Relaxed structures from a DFT study of these cases:
- the etch step (*Ge)2(*SiH)SiH + F2(g) → (*Ge)2SiHF + *SiHF (F2 breaking the Si-Si dimer bond; Ge in place of two of the site's Si neighbours) on Si(100)-(2×1), with one H on each dimer atom
- the etch step F2(g) → F (on a further Si and a further Si) + F (on the site's own Si), with the surface's Si-Si parted (the first reaction of F2 near the Si-Si dimer bond of (*Ge)2(*SiH)SiH; Ge in place of two of the site's Si neighbours) on Si(100)-(2×1), with one H on each dimer atom

They can include metastable forms and reference structures, such as a clean host or a free molecule. Learned potentials proposed many of the starting structures, and made any amorphous part.

A slab (Ge2H24Si54), relaxed in r2SCAN+rVV10 with the first 32 atoms held:
80
Lattice="10.8715 0 0 0 10.8715 0 0 0 22.5" pbc="T T F"
H 0.806 0.806 6.005
H 6.239 0.804 6
H 1.912 1.912 6.005
H 7.35 1.914 6
H 3.524 3.524 6.005
H 8.957 3.522 6
H 4.63 4.63 6.005
H 10.068 4.632 6
H 0.804 6.239 6
H 6.242 6.242 6.005
H 7.348 7.348 6.005
H 1.914 7.35 6
H 3.522 8.957 6
H 8.959 8.959 6.005
H 4.632 10.068 6
H 10.066 10.066 6.005
Si 0 0 6.928
Si 5.436 0 6.928
Si 2.718 2.718 6.928
Si 8.154 2.718 6.928
Si 0 5.436 6.928
Si 5.436 5.436 6.928
Si 2.718 8.154 6.928
Si 8.154 8.154 6.928
Si 4.077 1.359 8.287
Si 9.513 1.359 8.287
Si 1.359 4.077 8.287
Si 6.795 4.077 8.287
Si 4.077 6.795 8.287
Si 9.513 6.795 8.287
Si 1.359 9.513 8.287
Si 6.795 9.513 8.287
Si 8.129 0.024 9.644
Si 5.46 2.694 9.644
Si 10.849 2.742 9.644
Si 8.176 5.413 9.642
Si 2.696 5.457 9.645
Si 0.021 8.133 9.64
Si 5.412 8.176 9.645
Si 2.741 10.849 9.642
Si 1.361 1.359 10.919
Si 4.079 4.074 10.92
Si 6.794 6.793 10.919
Si 9.511 9.514 10.917
Si 6.795 1.358 11.089
Si 9.51 4.077 11.083
Si 1.356 6.797 11.077
Si 4.076 9.515 11.083
Si 10.869 0.003 12.232
Si 2.729 2.707 12.233
Si 5.447 5.424 12.233
Si 8.15 8.156 12.232
Si 8.157 2.718 12.489
Si 10.856 5.454 12.473
Si 2.699 8.168 12.473
Si 5.435 10.868 12.49
Si 9.586 1.277 13.729
Si 4.002 1.429 13.731
Si 6.724 4.151 13.731
Si 9.433 6.878 13.724
Si 6.877 9.439 13.729
Si 1.275 9.592 13.724
Ge 1.421 4.005 13.757
Ge 4.148 6.732 13.756
Si 10.362 8.663 14.946
Si 8.661 10.365 14.945
Si 2.214 0.494 14.951
Si 0.492 2.173 14.974
Si 4.946 3.207 14.957
Si 3.248 4.906 15.002
Si 7.659 5.939 14.951
Si 5.981 7.661 14.974
H 2.599 0.102 16.339
H 5.342 2.812 16.341
H 8.05 5.554 16.339
H 10.743 8.282 16.338
H 8.281 10.745 16.338
H 0.115 2.543 16.37
H 2.879 5.275 16.4
H 5.609 8.038 16.369

A slab (Ge2H24Si54), relaxed in r2SCAN+rVV10 with the first 32 atoms held:
80
Lattice="10.8715 0 0 0 10.8715 0 0 0 25" pbc="T T F"
H 0.806 0.806 6.005
H 6.239 0.804 6
H 1.912 1.912 6.005
H 7.35 1.914 6
H 3.524 3.524 6.005
H 8.957 3.522 6
H 4.63 4.63 6.005
H 10.068 4.632 6
H 0.804 6.239 6
H 6.242 6.242 6.005
H 7.348 7.348 6.005
H 1.914 7.35 6
H 3.522 8.957 6
H 8.959 8.959 6.005
H 4.632 10.068 6
H 10.066 10.066 6.005
Si 0 0 6.928
Si 5.436 0 6.928
Si 2.718 2.718 6.928
Si 8.154 2.718 6.928
Si 0 5.436 6.928
Si 5.436 5.436 6.928
Si 2.718 8.154 6.928
Si 8.154 8.154 6.928
Si 4.077 1.359 8.287
Si 9.513 1.359 8.287
Si 1.359 4.077 8.287
Si 6.795 4.077 8.287
Si 4.077 6.795 8.287
Si 9.513 6.795 8.287
Si 1.359 9.513 8.287
Si 6.795 9.513 8.287
Si 8.13 0.024 9.644
Si 5.46 2.693 9.644
Si 10.849 2.742 9.644
Si 8.176 5.413 9.642
Si 2.696 5.457 9.645
Si 0.021 8.133 9.64
Si 5.412 8.176 9.644
Si 2.741 10.849 9.642
Si 1.361 1.359 10.919
Si 4.079 4.074 10.921
Si 6.794 6.793 10.918
Si 9.511 9.514 10.917
Si 6.795 1.358 11.089
Si 9.51 4.077 11.083
Si 1.356 6.797 11.077
Si 4.076 9.515 11.083
Si 10.869 0.003 12.232
Si 2.729 2.707 12.233
Si 5.447 5.424 12.233
Si 8.15 8.156 12.232
Si 8.157 2.718 12.489
Si 10.856 5.454 12.473
Si 2.699 8.168 12.473
Si 5.436 10.868 12.489
Si 9.586 1.277 13.728
Si 4.002 1.429 13.731
Si 6.724 4.151 13.731
Si 9.433 6.878 13.723
Si 6.877 9.439 13.728
Si 1.275 9.592 13.723
Ge 1.421 4.005 13.758
Ge 4.148 6.732 13.757
Si 10.362 8.663 14.945
Si 8.66 10.365 14.945
Si 2.214 0.494 14.951
Si 0.492 2.172 14.974
Si 4.947 3.207 14.956
Si 3.248 4.905 15.003
Si 7.659 5.939 14.951
Si 5.982 7.661 14.974
H 2.599 0.101 16.339
H 5.343 2.811 16.34
H 8.052 5.554 16.339
H 10.743 8.283 16.338
H 8.28 10.745 16.338
H 0.114 2.541 16.37
H 2.881 5.273 16.402
H 5.611 8.039 16.369

A slab (Ge2H24Si54), relaxed in r2SCAN+rVV10 with the first 32 atoms held:
80
Lattice="10.8715 0 0 0 10.8715 0 0 0 27.5" pbc="T T F"
H 0.806 0.806 6.005
H 6.239 0.804 6
H 1.912 1.912 6.005
H 7.35 1.914 6
H 3.524 3.524 6.005
H 8.957 3.522 6
H 4.63 4.63 6.005
H 10.068 4.632 6
H 0.804 6.239 6
H 6.242 6.242 6.005
H 7.348 7.348 6.005
H 1.914 7.35 6
H 3.522 8.957 6
H 8.959 8.959 6.005
H 4.632 10.068 6
H 10.066 10.066 6.005
Si 0 0 6.928
Si 5.436 0 6.928
Si 2.718 2.718 6.928
Si 8.154 2.718 6.928
Si 0 5.436 6.928
Si 5.436 5.436 6.928
Si 2.718 8.154 6.928
Si 8.154 8.154 6.928
Si 4.077 1.359 8.287
Si 9.513 1.359 8.287
Si 1.359 4.077 8.287
Si 6.795 4.077 8.287
Si 4.077 6.795 8.287
Si 9.513 6.795 8.287
Si 1.359 9.513 8.287
Si 6.795 9.513 8.287
Si 8.13 0.024 9.644
Si 5.46 2.693 9.644
Si 10.849 2.742 9.644
Si 8.176 5.413 9.642
Si 2.696 5.457 9.645
Si 0.021 8.133 9.64
Si 5.412 8.176 9.644
Si 2.741 10.849 9.642
Si 1.361 1.359 10.919
Si 4.079 4.074 10.921
Si 6.794 6.793 10.918
Si 9.511 9.514 10.917
Si 6.795 1.358 11.089
Si 9.51 4.077 11.083
Si 1.356 6.797 11.077
Si 4.076 9.515 11.083
Si 10.868 0.003 12.232
Si 2.729 2.707 12.233
Si 5.447 5.424 12.233
Si 8.15 8.156 12.232
Si 8.157 2.718 12.489
Si 10.856 5.454 12.473
Si 2.699 8.168 12.473
Si 5.436 10.868 12.489
Si 9.586 1.277 13.728
Si 4.002 1.429 13.731
Si 6.724 4.151 13.731
Si 9.433 6.878 13.723
Si 6.877 9.439 13.728
Si 1.275 9.592 13.723
Ge 1.421 4.005 13.757
Ge 4.148 6.732 13.757
Si 10.362 8.663 14.945
Si 8.66 10.365 14.945
Si 2.214 0.494 14.951
Si 0.492 2.172 14.974
Si 4.947 3.207 14.956
Si 3.248 4.905 15.003
Si 7.659 5.939 14.951
Si 5.982 7.661 14.974
H 2.599 0.101 16.339
H 5.343 2.811 16.34
H 8.052 5.554 16.339
H 10.743 8.283 16.338
H 8.28 10.745 16.338
H 0.114 2.541 16.37
H 2.88 5.273 16.402
H 5.611 8.039 16.37

A slab (F2Ge2H24Si54), relaxed in r2SCAN+rVV10 with the first 32 atoms held:
82
Lattice="10.8715 0 0 0 10.8715 0 0 0 25" pbc="T T F"
H 0.806 0.806 6.005
H 6.239 0.804 6
H 1.912 1.912 6.005
H 7.35 1.914 6
H 3.524 3.524 6.005
H 8.957 3.522 6
H 4.63 4.63 6.005
H 10.068 4.632 6
H 0.804 6.239 6
H 6.242 6.242 6.005
H 7.348 7.348 6.005
H 1.914 7.35 6
H 3.522 8.957 6
H 8.959 8.959 6.005
H 4.632 10.068 6
H 10.066 10.066 6.005
Si 0 0 6.928
Si 5.436 0 6.928
Si 2.718 2.718 6.928
Si 8.154 2.718 6.928
Si 0 5.436 6.928
Si 5.436 5.436 6.928
Si 2.718 8.154 6.928
Si 8.154 8.154 6.928
Si 4.077 1.359 8.287
Si 9.513 1.359 8.287
Si 1.359 4.077 8.287
Si 6.795 4.077 8.287
Si 4.077 6.795 8.287
Si 9.513 6.795 8.287
Si 1.359 9.513 8.287
Si 6.795 9.513 8.287
Si 8.132 0.022 9.643
Si 5.464 2.69 9.644
Si 10.866 2.736 9.644
Si 8.156 5.42 9.643
Si 2.694 5.46 9.644
Si 0.02 8.133 9.639
Si 5.419 8.159 9.644
Si 2.733 10.868 9.644
Si 4.08 4.074 10.916
Si 9.511 9.513 10.918
Si 1.382 1.384 10.962
Si 9.509 4.074 11.04
Si 6.769 6.771 10.961
Si 4.08 9.517 11.041
Si 6.799 1.355 11.09
Si 1.354 6.8 11.076
Si 0 0.008 12.235
Si 8.145 8.153 12.235
Si 2.768 2.751 12.291
Si 5.405 5.385 12.292
Si 10.828 5.444 12.438
Si 2.71 8.197 12.438
Si 8.189 2.72 12.461
Si 5.435 10.837 12.461
Si 9.588 1.272 13.731
Si 4.023 1.384 13.726
Si 6.77 4.13 13.727
Si 9.435 6.873 13.714
Si 6.88 9.436 13.733
Si 1.28 9.591 13.715
Ge 1.381 4.024 13.765
Ge 4.13 6.774 13.765
Si 10.362 8.664 14.927
Si 8.664 10.36 14.95
Si 2.214 0.487 14.954
Si 0.489 2.168 14.985
Si 5.487 2.666 15.04
Si 7.668 5.939 14.954
Si 5.986 7.663 14.987
Si 2.537 5.616 15.094
H 1.533 6.619 15.548
F 6.525 1.623 15.717
H 4.809 3.348 16.166
H 2.595 0.094 16.342
H 8.059 5.556 16.343
H 10.731 8.299 16.326
H 0.112 2.53 16.382
F 3.157 4.998 16.441
H 5.622 8.038 16.383
H 8.33 10.695 16.359

A slab (F2Ge2H24Si54), relaxed in r2SCAN+rVV10 with the first 32 atoms held:
82
Lattice="10.8715 0 0 0 10.8715 0 0 0 25" pbc="T T F"
H 0.806 0.806 6.005
H 6.239 0.804 6
H 1.912 1.912 6.005
H 7.35 1.914 6
H 3.524 3.524 6.005
H 8.957 3.522 6
H 4.63 4.63 6.005
H 10.068 4.632 6
H 0.804 6.239 6
H 6.242 6.242 6.005
H 7.348 7.348 6.005
H 1.914 7.35 6
H 3.522 8.957 6
H 8.959 8.959 6.005
H 4.632 10.068 6
H 10.066 10.066 6.005
Si 0 0 6.928
Si 5.436 0 6.928
Si 2.718 2.718 6.928
Si 8.154 2.718 6.928
Si 0 5.436 6.928
Si 5.436 5.436 6.928
Si 2.718 8.154 6.928
Si 8.154 8.154 6.928
Si 4.077 1.359 8.287
Si 9.513 1.359 8.287
Si 1.359 4.077 8.287
Si 6.795 4.077 8.287
Si 4.077 6.795 8.287
Si 9.513 6.795 8.287
Si 1.359 9.513 8.287
Si 6.795 9.513 8.287
Si 8.133 0.021 9.643
Si 5.463 2.69 9.645
Si 10.867 2.736 9.644
Si 8.155 5.422 9.642
Si 2.694 5.459 9.646
Si 0.021 8.131 9.64
Si 5.419 8.159 9.644
Si 2.732 10.869 9.643
Si 4.08 4.074 10.919
Si 9.512 9.513 10.917
Si 1.384 1.386 10.964
Si 9.51 4.078 11.036
Si 6.766 6.768 10.962
Si 4.076 9.515 11.038
Si 6.8 1.355 11.087
Si 1.355 6.8 11.079
Si 0.003 0.007 12.233
Si 8.146 8.15 12.233
Si 2.771 2.75 12.298
Si 5.406 5.382 12.299
Si 10.829 5.442 12.442
Si 2.712 8.196 12.442
Si 8.191 2.723 12.454
Si 5.431 10.836 12.455
Si 9.591 1.278 13.723
Si 4.026 1.381 13.732
Si 6.773 4.127 13.731
Si 9.433 6.873 13.717
Si 6.875 9.432 13.725
Si 1.28 9.593 13.718
Ge 1.384 4.024 13.771
Ge 4.131 6.77 13.771
Si 10.358 8.668 14.932
Si 8.659 10.365 14.933
Si 2.215 0.487 14.963
Si 0.489 2.168 14.988
Si 5.586 2.568 15.027
Si 7.668 5.937 14.963
Si 5.987 7.662 14.99
Si 2.508 5.646 15.094
H 1.481 6.67 15.437
H 6.581 1.573 15.526
F 4.927 3.23 16.33
H 10.719 8.312 16.334
H 8.293 10.731 16.331
H 2.591 0.09 16.351
H 0.104 2.526 16.383
H 8.063 5.558 16.351
H 5.627 8.045 16.385
F 3.053 5.101 16.495
